Relaxed structures from a DFT study of the bcc Mo(110) / about 7 Å of melt-quenched MoO2 / bcc Mo(110) junction

They can include metastable forms and reference structures, such as a clean host or a free molecule. Learned potentials proposed many of the starting structures, and made any amorphous part.

The stack (Mo136O32), relaxed in r2SCAN under constraints:
168
Lattice="8.9118 0 0 -4.4559 9.4524 0 0 0 40" pbc="T T F"
Mo 2.228 0 6.5
Mo 6.684 0 6.5
Mo 0 1.575 6.5
Mo 4.456 1.575 6.5
Mo 2.228 3.151 6.5
Mo 6.684 3.151 6.5
Mo 0 4.726 6.5
Mo 4.456 4.726 6.5
Mo -2.228 6.302 6.5
Mo 2.228 6.302 6.5
Mo 0 7.877 6.5
Mo 4.456 7.877 6.5
Mo 0 0 8.728
Mo 4.456 0 8.728
Mo 2.228 1.575 8.728
Mo 6.684 1.575 8.728
Mo 0 3.151 8.728
Mo 4.456 3.151 8.728
Mo -2.228 4.726 8.728
Mo 2.228 4.726 8.728
Mo 0 6.302 8.728
Mo 4.456 6.302 8.728
Mo -2.228 7.877 8.728
Mo 2.228 7.877 8.728
Mo 4.457 1.568 10.944
Mo -0.002 4.726 10.939
Mo 4.45 4.724 10.95
Mo -0.002 7.868 10.948
Mo 0.007 1.571 10.957
Mo 6.685 3.141 10.96
Mo 2.237 3.152 10.962
Mo -2.244 6.299 10.956
Mo 2.234 6.298 10.967
Mo 4.45 7.874 10.959
Mo 2.235 9.444 10.966
Mo -2.225 9.451 10.963
Mo 4.462 0.034 13.185
Mo 2.245 1.582 13.171
Mo 6.686 1.577 13.159
Mo 0.033 3.124 13.184
Mo 4.434 3.166 13.213
Mo 2.189 4.735 13.188
Mo 6.674 4.724 13.178
Mo -0.019 6.295 13.163
Mo -2.262 7.882 13.163
Mo 2.198 7.893 13.195
Mo 4.459 9.422 13.235
Mo 4.419 6.319 13.256
Mo 0.041 1.521 15.326
Mo 6.748 3.18 15.337
Mo -0.121 7.786 15.288
Mo 2.288 0.024 15.43
Mo 6.611 0.059 15.447
Mo 4.332 4.648 15.376
Mo -0.028 4.698 15.401
Mo 4.381 7.752 15.432
Mo 4.39 1.544 15.486
Mo 2.179 3.124 15.514
Mo -2.267 6.304 15.472
Mo 2.174 6.316 15.545
O 5.252 3.369 16.704
O 2.702 7.98 16.721
O 7.51 1.624 16.806
O 5.484 6.915 17.075
O 1.347 0.121 17.227
O 1.842 2.772 17.559
Mo -0.254 3.258 17.559
Mo 6.184 4.963 17.619
Mo 0.727 8.614 17.581
Mo -0.15 6.007 17.679
Mo 2.347 4.729 17.767
Mo 5.68 1.725 17.904
Mo 3.004 1.08 18.014
Mo -1.995 8.039 17.973
O 4.189 5.066 18.427
O 6.939 3.357 18.585
O 0.622 4.507 18.811
O 1.143 7.097 18.813
O 6.339 0.249 18.97
O 4.286 2.317 18.994
O -1.721 6.222 19.031
O -0.59 9.045 19.13
O 1.841 1.365 19.906
O -2.893 8.129 20.208
Mo 3.864 4.423 20.263
Mo 1.036 8.398 20.352
O 5.135 5.794 20.941
O 2.521 7.577 20.962
Mo 1.311 0.199 21.128
Mo -1.845 6.326 21.167
O -0.281 7.391 21.154
O 2.194 4.818 21.277
O 8.466 0.419 21.379
O 4.441 3.116 21.442
O 5.506 0.503 21.562
O -0.789 4.889 21.588
Mo 3.447 6.256 21.891
Mo 4.02 1.564 22.401
Mo 0.754 4.067 22.387
O 2.611 0.068 22.536
Mo 7.018 1.411 22.515
O -0.18 2.442 22.889
O 2.279 2.609 22.896
O -2.342 6.502 23.184
O 4.187 7.866 23.277
O 6.396 3.213 23.368
O 4.063 4.953 23.381
O 1.94 6.552 23.397
Mo 7.859 0.032 24.548
Mo 1.165 1.866 24.548
Mo 3.377 3.335 24.535
Mo 3.449 0.113 24.628
Mo 5.558 1.736 24.627
Mo 5.694 4.872 24.596
Mo 1.12 5.045 24.616
Mo -3.22 7.997 24.638
Mo -0.998 3.242 24.699
Mo -1.02 6.459 24.728
Mo 3.486 6.47 24.748
Mo 1.119 8.037 24.659
Mo 1.215 0.175 26.786
Mo 3.437 1.733 26.817
Mo 7.885 1.749 26.819
Mo 1.254 3.295 26.813
Mo 5.663 3.339 26.836
Mo -0.977 4.909 26.845
Mo 5.701 6.483 26.843
Mo 5.683 0.173 26.858
Mo 3.453 4.889 26.86
Mo 1.262 6.513 26.897
Mo -1.003 8.044 26.861
Mo 3.478 8.076 26.885
Mo 3.463 0.183 29.075
Mo 7.94 0.166 29.085
Mo 1.24 1.746 29.062
Mo 5.697 1.744 29.075
Mo -0.978 3.318 29.072
Mo 3.468 3.329 29.078
Mo 1.238 4.902 29.091
Mo 5.707 4.892 29.088
Mo -0.985 6.479 29.087
Mo 3.486 6.475 29.086
Mo -3.203 8.057 29.083
Mo 1.239 8.057 29.084
Mo 1.246 0.178 31.308
Mo 5.702 0.178 31.308
Mo 3.474 1.753 31.308
Mo 7.93 1.753 31.308
Mo 1.246 3.329 31.308
Mo 5.702 3.329 31.308
Mo -0.982 4.904 31.308
Mo 3.474 4.904 31.308
Mo 1.246 6.479 31.308
Mo 5.702 6.479 31.308
Mo -0.982 8.055 31.308
Mo 3.474 8.055 31.308
Mo 3.474 0.178 33.536
Mo 7.929 0.178 33.536
Mo 1.246 1.753 33.536
Mo 5.702 1.753 33.536
Mo -0.982 3.329 33.536
Mo 3.474 3.329 33.536
Mo 1.246 4.904 33.536
Mo 5.702 4.904 33.536
Mo -0.982 6.479 33.536
Mo 3.474 6.479 33.536
Mo -3.21 8.055 33.536
Mo 1.246 8.055 33.536

The stack (Mo136O32), relaxed in r2SCAN under constraints:
168
Lattice="8.9118 0 0 -4.4559 9.4524 0 0 0 40" pbc="T T F"
Mo 2.228 0 6.5
Mo 6.684 0 6.5
Mo 0 1.575 6.5
Mo 4.456 1.575 6.5
Mo 2.228 3.151 6.5
Mo 6.684 3.151 6.5
Mo 0 4.726 6.5
Mo 4.456 4.726 6.5
Mo -2.228 6.302 6.5
Mo 2.228 6.302 6.5
Mo 0 7.877 6.5
Mo 4.456 7.877 6.5
Mo 0 0 8.728
Mo 4.456 0 8.728
Mo 2.228 1.575 8.728
Mo 6.684 1.575 8.728
Mo 0 3.151 8.728
Mo 4.456 3.151 8.728
Mo -2.228 4.726 8.728
Mo 2.228 4.726 8.728
Mo 0 6.302 8.728
Mo 4.456 6.302 8.728
Mo -2.228 7.877 8.728
Mo 2.228 7.877 8.728
Mo 4.471 4.729 10.937
Mo -0.005 1.568 10.966
Mo 4.455 1.564 10.963
Mo 2.233 3.146 10.953
Mo 6.689 3.136 10.953
Mo -0.008 4.718 10.952
Mo -2.219 6.301 10.951
Mo 2.222 6.296 10.956
Mo 0 7.88 10.963
Mo 4.449 7.887 10.955
Mo 2.229 9.436 10.971
Mo -2.236 9.451 10.965
Mo 2.235 4.737 13.117
Mo 4.459 6.309 13.14
Mo 0 0.004 13.224
Mo 2.208 1.542 13.181
Mo 6.713 1.59 13.219
Mo 4.467 3.12 13.171
Mo 0.022 3.177 13.204
Mo -2.205 4.735 13.202
Mo 0.007 6.302 13.202
Mo -2.242 7.867 13.173
Mo 2.228 7.908 13.213
Mo 0.009 9.436 13.201
Mo 4.444 1.621 15.308
Mo 4.426 4.74 15.323
Mo 2.332 3.158 15.369
Mo -2.238 6.246 15.38
Mo 2.353 6.271 15.357
Mo -0.079 7.783 15.413
Mo 0.049 1.593 15.474
Mo 6.66 3.135 15.463
Mo 0.181 4.655 15.457
Mo 4.53 7.877 15.483
Mo -2.181 9.345 15.475
Mo 2.251 9.348 15.532
O -0.677 6.186 16.697
O 5.983 1.557 16.805
O -0.71 3.273 16.786
O 5.912 4.779 16.783
O 0.982 8.456 16.913
O 0.528 1.124 17.392
Mo 2.432 4.794 17.489
O -1.684 9.301 17.502
Mo 2.416 1.833 17.605
Mo 4.882 3.11 17.65
Mo 4.746 6.247 17.683
Mo 2.631 7.761 17.859
Mo 7.584 0.844 18.028
Mo -3.426 8.592 18.274
O 1.368 6.21 18.421
O 1.426 3.308 18.52
O -2.447 6.869 18.512
O 4.054 1.65 18.712
Mo -0.589 5.953 18.769
Mo -0.465 3.684 18.861
O 6.662 2.596 19.055
O 4.118 4.574 19.084
O 4.033 7.339 19.221
O 2.032 9.231 19.427
O 0.076 0.485 19.488
Mo 4.358 0.056 19.826
O 0.033 7.672 20.01
O -2.056 9.013 20.193
O -1.528 5.853 20.624
O 2.765 2.805 20.799
O -0.588 3.495 20.785
Mo 3.206 4.492 20.792
O 1.618 5.313 20.767
Mo 7.952 0.114 21.056
O 5.025 1.208 21.193
Mo 6.922 2.06 21.284
Mo -1.246 7.576 21.621
Mo 2.945 0.922 21.672
Mo -0.048 5.27 21.802
O 0.907 0.516 22.281
O 0.584 7.298 22.408
O 3.448 5.326 22.62
O -3.114 7.09 22.609
O 3.229 8.483 22.708
O 5.722 3.92 22.836
O 1.188 3.916 22.945
O -1.003 2.415 22.987
O 3.452 2.348 23.079
Mo -2.499 8.714 23.812
Mo 4.086 7.029 23.928
Mo 8.547 0.708 24.007
Mo -2.507 5.601 23.955
Mo 4.197 4.017 24.138
Mo 1.91 5.432 24.123
Mo 4.107 0.745 24.167
Mo 6.303 2.422 24.193
Mo -0.383 3.962 24.201
Mo -0.319 7.045 24.186
Mo 1.808 8.631 24.174
Mo 1.847 2.341 24.276
Mo 1.802 0.744 26.316
Mo 6.295 0.738 26.331
Mo 1.841 3.929 26.316
Mo 4.09 5.509 26.312
Mo -2.65 7.073 26.269
Mo 1.856 7.079 26.32
Mo 4.074 8.629 26.273
Mo -0.429 2.312 26.378
Mo 4.066 2.338 26.375
Mo 6.289 3.924 26.361
Mo -0.393 5.501 26.369
Mo -0.442 8.64 26.361
Mo 4.033 0.76 28.572
Mo 8.491 0.766 28.562
Mo 1.81 2.333 28.579
Mo 6.254 2.347 28.587
Mo -0.404 3.922 28.573
Mo 4.029 3.925 28.566
Mo 1.819 5.5 28.583
Mo 6.266 5.504 28.57
Mo -0.422 7.073 28.559
Mo 4.04 7.079 28.559
Mo -2.662 8.637 28.569
Mo 1.81 8.653 28.557
Mo 1.808 0.767 30.796
Mo 6.264 0.767 30.796
Mo -0.42 2.343 30.796
Mo 4.036 2.343 30.796
Mo 1.808 3.918 30.796
Mo 6.264 3.918 30.796
Mo -0.42 5.493 30.796
Mo 4.036 5.493 30.796
Mo -2.648 7.069 30.796
Mo 1.808 7.069 30.796
Mo -0.42 8.644 30.796
Mo 4.036 8.644 30.796
Mo 4.036 0.767 33.024
Mo 8.492 0.767 33.024
Mo 1.808 2.343 33.024
Mo 6.264 2.343 33.024
Mo -0.42 3.918 33.024
Mo 4.036 3.918 33.024
Mo 1.808 5.493 33.024
Mo 6.264 5.493 33.024
Mo -0.42 7.069 33.024
Mo 4.036 7.069 33.024
Mo -2.648 8.644 33.024
Mo 1.808 8.644 33.024

The stack (Mo136O32), relaxed in r2SCAN under constraints:
168
Lattice="8.9118 0 0 -4.4559 9.4524 0 0 0 40" pbc="T T F"
Mo 2.228 0 6.5
Mo 6.684 0 6.5
Mo 0 1.575 6.5
Mo 4.456 1.575 6.5
Mo 2.228 3.151 6.5
Mo 6.684 3.151 6.5
Mo 0 4.726 6.5
Mo 4.456 4.726 6.5
Mo -2.228 6.302 6.5
Mo 2.228 6.302 6.5
Mo 0 7.877 6.5
Mo 4.456 7.877 6.5
Mo 0 0 8.728
Mo 4.456 0 8.728
Mo 2.228 1.575 8.728
Mo 6.684 1.575 8.728
Mo 0 3.151 8.728
Mo 4.456 3.151 8.728
Mo -2.228 4.726 8.728
Mo 2.228 4.726 8.728
Mo 0 6.302 8.728
Mo 4.456 6.302 8.728
Mo -2.228 7.877 8.728
Mo 2.228 7.877 8.728
Mo 2.239 3.152 10.945
Mo 6.69 3.152 10.949
Mo 0.001 4.732 10.941
Mo 4.452 4.738 10.943
Mo 2.234 0 10.968
Mo 0.007 1.572 10.956
Mo 4.453 1.579 10.954
Mo -2.234 6.308 10.959
Mo 2.226 6.31 10.957
Mo -0.006 7.884 10.951
Mo 4.452 7.882 10.97
Mo 2.226 9.45 10.98
Mo 6.646 4.699 13.127
Mo 2.268 1.581 13.204
Mo 6.669 1.552 13.178
Mo 0.015 3.136 13.152
Mo 4.48 3.16 13.16
Mo 2.264 4.753 13.157
Mo -0.013 6.291 13.183
Mo 4.444 6.329 13.216
Mo -2.223 7.899 13.211
Mo 2.21 7.853 13.202
Mo -4.417 9.446 13.217
Mo -0.039 9.445 13.235
Mo -0.005 1.653 15.34
Mo 2.412 3.233 15.33
Mo -0.119 4.751 15.27
Mo 2.251 9.35 15.321
Mo 6.679 3.096 15.383
Mo -2.263 6.26 15.369
Mo 4.452 8.017 15.444
Mo 4.523 1.738 15.501
Mo 4.535 4.747 15.48
Mo 2.21 6.229 15.538
Mo -0.045 7.643 15.49
Mo 2.248 0.044 15.607
O 0.524 9.382 16.372
O 1.624 1.836 16.529
O 1.367 4.474 16.554
O -1.058 2.562 17.01
O 5.537 5.813 17.2
Mo -1.812 4.644 17.53
O 2.983 5.907 17.545
Mo 7.958 0.579 17.585
O 4.297 1.902 17.596
Mo -2.244 7.514 17.56
O 4.591 8.276 17.586
O -1.85 9.424 17.705
O -0.188 7.403 17.766
Mo 4.029 3.796 17.932
Mo 0.967 5.723 18.016
Mo 1.135 9.01 18.22
Mo 2.439 1.894 18.438
Mo 2.976 7.556 18.624
O 0.5 1.47 18.869
O -0.46 4.771 18.884
O 6.595 1.134 18.975
O 5.684 3.686 18.962
O 2.339 4.006 18.995
O -2.586 6.953 19.498
O 1.652 6.501 19.94
O 0.284 9.032 20.028
O 3.141 1.59 20.218
O 3.728 8.22 20.273
Mo 6.433 2.388 20.451
Mo 1.089 1.445 20.696
O 4.155 5.654 20.89
Mo 5.358 7.276 20.945
O -2.985 9.101 20.969
O 1.211 3.344 21.121
Mo 2.253 4.812 21.061
O 8.047 1.595 21.168
Mo 4.642 1.079 21.411
Mo 1.023 7.869 21.426
O 6.491 4.052 21.56
Mo 4.501 3.962 21.939
Mo 2.796 9.276 22.001
O 3.563 2.311 22.581
O 1.837 6.077 22.613
O -2.648 6.528 22.558
O 4.161 7.875 22.727
O -0.301 7.591 22.845
O 1.059 1.385 22.903
O -0.254 4.543 22.984
Mo 6.756 4.424 23.576
Mo 0.272 2.973 24.009
Mo 4.846 6.107 24.026
Mo 2.666 4.676 24.081
Mo 2.624 7.659 24.147
Mo 0.419 9.156 24.052
Mo -4.052 9.268 24.149
Mo 2.603 1.327 24.188
Mo 6.982 1.426 24.171
Mo 4.798 2.781 24.202
Mo 0.403 6.041 24.182
Mo -1.864 7.669 24.164
Mo -1.881 6.08 26.247
Mo 0.358 1.357 26.347
Mo 2.566 2.907 26.27
Mo 7.059 2.969 26.299
Mo 0.352 4.491 26.32
Mo 4.832 4.501 26.275
Mo 2.599 6.074 26.333
Mo 0.368 7.643 26.347
Mo -1.854 9.215 26.327
Mo 2.601 9.24 26.306
Mo 4.82 1.325 26.389
Mo 4.799 7.639 26.35
Mo 4.802 2.929 28.535
Mo -1.875 4.493 28.54
Mo 2.591 4.509 28.545
Mo 4.829 6.074 28.54
Mo -4.096 9.233 28.547
Mo 2.576 1.353 28.568
Mo 7.047 1.363 28.575
Mo 0.364 2.925 28.561
Mo 0.35 6.076 28.552
Mo -1.864 7.645 28.555
Mo 2.584 7.655 28.567
Mo 0.368 9.229 28.555
Mo 0.359 1.35 30.781
Mo 4.815 1.35 30.781
Mo 2.587 2.925 30.781
Mo 7.043 2.925 30.781
Mo 0.359 4.501 30.781
Mo 4.815 4.501 30.781
Mo -1.869 6.076 30.781
Mo 2.587 6.076 30.781
Mo 0.359 7.652 30.781
Mo 4.815 7.652 30.781
Mo -1.869 9.227 30.781
Mo 2.587 9.227 30.781
Mo 2.587 1.35 33.009
Mo 7.043 1.35 33.009
Mo 0.359 2.925 33.009
Mo 4.815 2.925 33.009
Mo -1.869 4.501 33.009
Mo 2.587 4.501 33.009
Mo 0.359 6.076 33.009
Mo 4.815 6.076 33.009
Mo -1.869 7.652 33.009
Mo 2.587 7.652 33.009
Mo -4.097 9.227 33.009
Mo 0.359 9.227 33.009

The stack (Mo136O32, net moment 1.7 μB), relaxed in r2SCAN under constraints:
168
Lattice="8.9118 0 0 -4.4559 9.4524 0 0 0 40" pbc="T T F"
Mo 2.228 0 6.5
Mo 6.684 0 6.5
Mo 0 1.575 6.5
Mo 4.456 1.575 6.5
Mo 2.228 3.151 6.5
Mo 6.684 3.151 6.5
Mo 0 4.726 6.5
Mo 4.456 4.726 6.5
Mo -2.228 6.302 6.5
Mo 2.228 6.302 6.5
Mo 0 7.877 6.5
Mo 4.456 7.877 6.5
Mo 0 0 8.728
Mo 4.456 0 8.728
Mo 2.228 1.575 8.728
Mo 6.684 1.575 8.728
Mo 0 3.151 8.728
Mo 4.456 3.151 8.728
Mo -2.228 4.726 8.728
Mo 2.228 4.726 8.728
Mo 0 6.302 8.728
Mo 4.456 6.302 8.728
Mo -2.228 7.877 8.728
Mo 2.228 7.877 8.728
Mo 4.457 1.567 10.943
Mo -0.002 4.725 10.938
Mo 4.45 4.723 10.949
Mo -0.002 7.867 10.947
Mo 0.007 1.569 10.956
Mo 6.685 3.139 10.959
Mo 2.237 3.151 10.961
Mo -2.244 6.298 10.955
Mo 2.234 6.297 10.967
Mo 4.449 7.873 10.958
Mo 2.235 9.442 10.965
Mo -2.225 9.45 10.962
Mo 4.463 0.032 13.183
Mo 2.244 1.581 13.168
Mo 6.686 1.573 13.158
Mo 0.033 3.121 13.181
Mo 4.435 3.163 13.211
Mo 2.19 4.733 13.186
Mo 6.673 4.721 13.176
Mo -0.019 6.294 13.162
Mo -2.263 7.879 13.161
Mo 2.198 7.891 13.194
Mo 4.458 9.42 13.232
Mo 4.42 6.317 13.255
Mo 0.04 1.516 15.325
Mo 6.749 3.175 15.334
Mo -0.119 7.785 15.286
Mo 2.288 0.021 15.42
Mo 6.611 0.051 15.446
Mo 4.332 4.647 15.374
Mo -0.028 4.693 15.396
Mo 4.38 7.747 15.432
Mo 4.391 1.541 15.483
Mo 2.179 3.121 15.507
Mo -2.264 6.301 15.47
Mo 2.175 6.312 15.544
O 5.251 3.363 16.7
O 2.702 7.976 16.727
O 7.512 1.615 16.806
O 5.481 6.909 17.071
O 1.34 0.12 17.216
O 1.842 2.768 17.551
Mo -0.254 3.253 17.555
Mo 6.186 4.958 17.613
Mo 0.733 8.606 17.584
Mo -0.145 6.001 17.672
Mo 2.348 4.722 17.761
Mo 5.678 1.721 17.898
Mo 3.001 1.075 18.004
Mo -1.995 8.039 17.953
O 4.193 5.046 18.43
O 6.938 3.352 18.579
O 0.622 4.498 18.805
O 1.141 7.084 18.83
O 6.338 0.247 18.978
O 4.286 2.307 18.989
O -1.709 6.234 19.014
O -0.592 9.036 19.114
O 1.842 1.373 19.893
O -2.893 8.138 20.213
Mo 3.86 4.41 20.262
Mo 1.054 8.394 20.349
O 5.109 5.788 20.917
O 2.565 7.591 20.938
Mo 1.313 0.218 21.125
Mo -1.879 6.383 21.14
O -0.219 7.432 21.206
O 2.188 4.81 21.272
O 8.468 0.435 21.374
O 4.451 3.109 21.431
O 5.52 0.496 21.563
O -0.742 4.88 21.587
Mo 3.439 6.256 21.895
Mo 4.02 1.554 22.401
Mo 0.73 4.092 22.383
O 2.608 0.064 22.536
Mo 7.031 1.413 22.523
O -0.175 2.456 22.888
O 2.285 2.606 22.883
O -2.372 6.472 23.239
O 4.185 7.873 23.282
O 6.396 3.212 23.371
O 4.064 4.949 23.379
O 1.936 6.565 23.401
Mo 7.864 0.041 24.542
Mo 1.168 1.872 24.545
Mo 3.37 3.346 24.529
Mo 3.447 0.116 24.626
Mo 5.549 1.748 24.629
Mo 5.69 4.871 24.595
Mo 1.122 5.059 24.634
Mo -3.216 8.002 24.635
Mo -0.993 3.245 24.699
Mo -1.017 6.458 24.737
Mo 3.485 6.477 24.747
Mo 1.115 8.044 24.66
Mo 1.213 0.178 26.789
Mo 3.437 1.736 26.818
Mo 7.886 1.751 26.82
Mo 1.253 3.298 26.813
Mo 5.662 3.339 26.839
Mo -0.982 4.91 26.85
Mo 5.699 6.484 26.842
Mo 5.684 0.175 26.854
Mo 3.453 4.89 26.86
Mo 1.264 6.517 26.901
Mo -1.006 8.047 26.861
Mo 3.478 8.078 26.884
Mo 3.464 0.185 29.075
Mo 7.939 0.169 29.086
Mo 1.24 1.746 29.06
Mo 5.696 1.745 29.076
Mo -0.977 3.319 29.073
Mo 3.466 3.33 29.08
Mo 1.239 4.904 29.092
Mo 5.705 4.893 29.089
Mo -0.986 6.481 29.087
Mo 3.487 6.476 29.086
Mo -3.204 8.059 29.084
Mo 1.239 8.059 29.084
Mo 1.246 0.178 31.308
Mo 5.702 0.178 31.308
Mo 3.474 1.753 31.308
Mo 7.93 1.753 31.308
Mo 1.246 3.329 31.308
Mo 5.702 3.329 31.308
Mo -0.982 4.904 31.308
Mo 3.474 4.904 31.308
Mo 1.246 6.479 31.308
Mo 5.702 6.479 31.308
Mo -0.982 8.055 31.308
Mo 3.474 8.055 31.308
Mo 3.474 0.178 33.536
Mo 7.929 0.178 33.536
Mo 1.246 1.753 33.536
Mo 5.702 1.753 33.536
Mo -0.982 3.329 33.536
Mo 3.474 3.329 33.536
Mo 1.246 4.904 33.536
Mo 5.702 4.904 33.536
Mo -0.982 6.479 33.536
Mo 3.474 6.479 33.536
Mo -3.21 8.055 33.536
Mo 1.246 8.055 33.536

The stack (Mo136O32, net moment 0.2 μB), relaxed in r2SCAN under constraints:
168
Lattice="8.9118 0 0 -4.4559 9.4524 0 0 0 40" pbc="T T F"
Mo 2.228 0 6.5
Mo 6.684 0 6.5
Mo 0 1.575 6.5
Mo 4.456 1.575 6.5
Mo 2.228 3.151 6.5
Mo 6.684 3.151 6.5
Mo 0 4.726 6.5
Mo 4.456 4.726 6.5
Mo -2.228 6.302 6.5
Mo 2.228 6.302 6.5
Mo 0 7.877 6.5
Mo 4.456 7.877 6.5
Mo 0 0 8.728
Mo 4.456 0 8.728
Mo 2.228 1.575 8.728
Mo 6.684 1.575 8.728
Mo 0 3.151 8.728
Mo 4.456 3.151 8.728
Mo -2.228 4.726 8.728
Mo 2.228 4.726 8.728
Mo 0 6.302 8.728
Mo 4.456 6.302 8.728
Mo -2.228 7.877 8.728
Mo 2.228 7.877 8.728
Mo 4.47 4.729 10.937
Mo -0.004 1.567 10.965
Mo 4.455 1.563 10.963
Mo 2.234 3.146 10.952
Mo 6.688 3.137 10.952
Mo -0.008 4.718 10.951
Mo -2.219 6.3 10.951
Mo 2.222 6.296 10.956
Mo 0 7.88 10.963
Mo 4.448 7.887 10.955
Mo 2.228 9.435 10.971
Mo -2.237 9.45 10.965
Mo 2.235 4.737 13.118
Mo 4.459 6.308 13.142
Mo 0 0.002 13.223
Mo 2.208 1.542 13.18
Mo 6.712 1.59 13.216
Mo 4.467 3.12 13.172
Mo 0.023 3.178 13.2
Mo -2.204 4.735 13.202
Mo 0.007 6.302 13.202
Mo -2.243 7.867 13.173
Mo 2.227 7.908 13.214
Mo 0.009 9.437 13.201
Mo 4.447 1.621 15.309
Mo 4.427 4.737 15.324
Mo 2.334 3.158 15.37
Mo -2.24 6.243 15.383
Mo 2.354 6.269 15.359
Mo -0.084 7.782 15.411
Mo 0.046 1.597 15.462
Mo 6.668 3.132 15.458
Mo 0.18 4.655 15.457
Mo 4.531 7.875 15.487
Mo -2.179 9.345 15.474
Mo 2.25 9.347 15.531
O -0.676 6.184 16.7
O 5.985 1.563 16.802
O -0.704 3.274 16.786
O 5.915 4.77 16.782
O 0.985 8.449 16.906
O 0.542 1.12 17.367
Mo 2.434 4.789 17.489
O -1.678 9.293 17.502
Mo 2.427 1.827 17.609
Mo 4.879 3.106 17.656
Mo 4.749 6.234 17.693
Mo 2.637 7.76 17.859
Mo 7.599 0.833 18.017
Mo -3.422 8.585 18.262
O 1.37 6.207 18.424
O 1.432 3.302 18.519
O -2.443 6.862 18.523
O 4.064 1.638 18.715
Mo -0.582 5.956 18.77
Mo -0.454 3.684 18.866
O 6.685 2.598 19.059
O 4.092 4.561 19.072
O 4.038 7.343 19.219
O 2.031 9.239 19.4
O 0.088 0.487 19.451
Mo 4.38 0.051 19.834
O 0.053 7.668 20.029
O -2.038 9.014 20.216
O -1.499 5.853 20.64
O 2.76 2.756 20.791
O -0.555 3.503 20.793
Mo 3.217 4.463 20.823
O 1.639 5.343 20.798
Mo 7.998 0.129 21.071
O 5.051 1.198 21.201
Mo 6.947 2.059 21.279
Mo -1.224 7.573 21.64
Mo 2.98 0.923 21.684
Mo -0.021 5.261 21.814
O 0.955 0.521 22.342
O 0.604 7.295 22.434
O -3.094 7.083 22.637
O 3.457 5.319 22.667
O 3.275 8.506 22.789
O 5.738 3.913 22.864
O -0.993 2.403 23.002
O 1.209 3.904 22.964
O 3.473 2.346 23.094
Mo -2.476 8.701 23.844
Mo 8.56 0.704 24.043
Mo -2.492 5.59 23.982
Mo 4.11 7.012 23.964
Mo 1.923 5.423 24.146
Mo 4.125 0.741 24.19
Mo 6.321 2.416 24.219
Mo -0.363 3.948 24.219
Mo 4.212 4.006 24.166
Mo -0.303 7.032 24.209
Mo 1.82 8.613 24.204
Mo 1.865 2.32 24.289
Mo 1.818 0.734 26.341
Mo 1.855 3.916 26.337
Mo 4.103 5.497 26.337
Mo -2.632 7.06 26.296
Mo 1.868 7.067 26.347
Mo 4.09 8.618 26.298
Mo 6.309 0.727 26.356
Mo -0.413 2.299 26.402
Mo 4.08 2.325 26.4
Mo 6.306 3.91 26.383
Mo -0.379 5.489 26.392
Mo -0.428 8.628 26.387
Mo 4.047 0.749 28.597
Mo 8.505 0.754 28.587
Mo 1.825 2.321 28.605
Mo 6.269 2.334 28.612
Mo -0.39 3.911 28.597
Mo 4.044 3.913 28.59
Mo 1.833 5.488 28.607
Mo 6.28 5.492 28.597
Mo -0.408 7.061 28.585
Mo 4.055 7.066 28.585
Mo -2.649 8.626 28.595
Mo 1.824 8.64 28.583
Mo 1.823 0.755 30.821
Mo 6.279 0.755 30.821
Mo -0.405 2.331 30.821
Mo 4.051 2.331 30.821
Mo 1.823 3.906 30.821
Mo 6.279 3.906 30.821
Mo -0.405 5.481 30.821
Mo 4.051 5.481 30.821
Mo -2.633 7.057 30.821
Mo 1.823 7.057 30.821
Mo -0.405 8.632 30.821
Mo 4.051 8.632 30.821
Mo 4.051 0.755 33.049
Mo 8.507 0.755 33.049
Mo 1.823 2.331 33.049
Mo 6.279 2.331 33.049
Mo -0.405 3.906 33.049
Mo 4.051 3.906 33.049
Mo 1.823 5.481 33.049
Mo 6.279 5.481 33.049
Mo -0.405 7.057 33.049
Mo 4.051 7.057 33.049
Mo -2.633 8.632 33.049
Mo 1.823 8.632 33.049
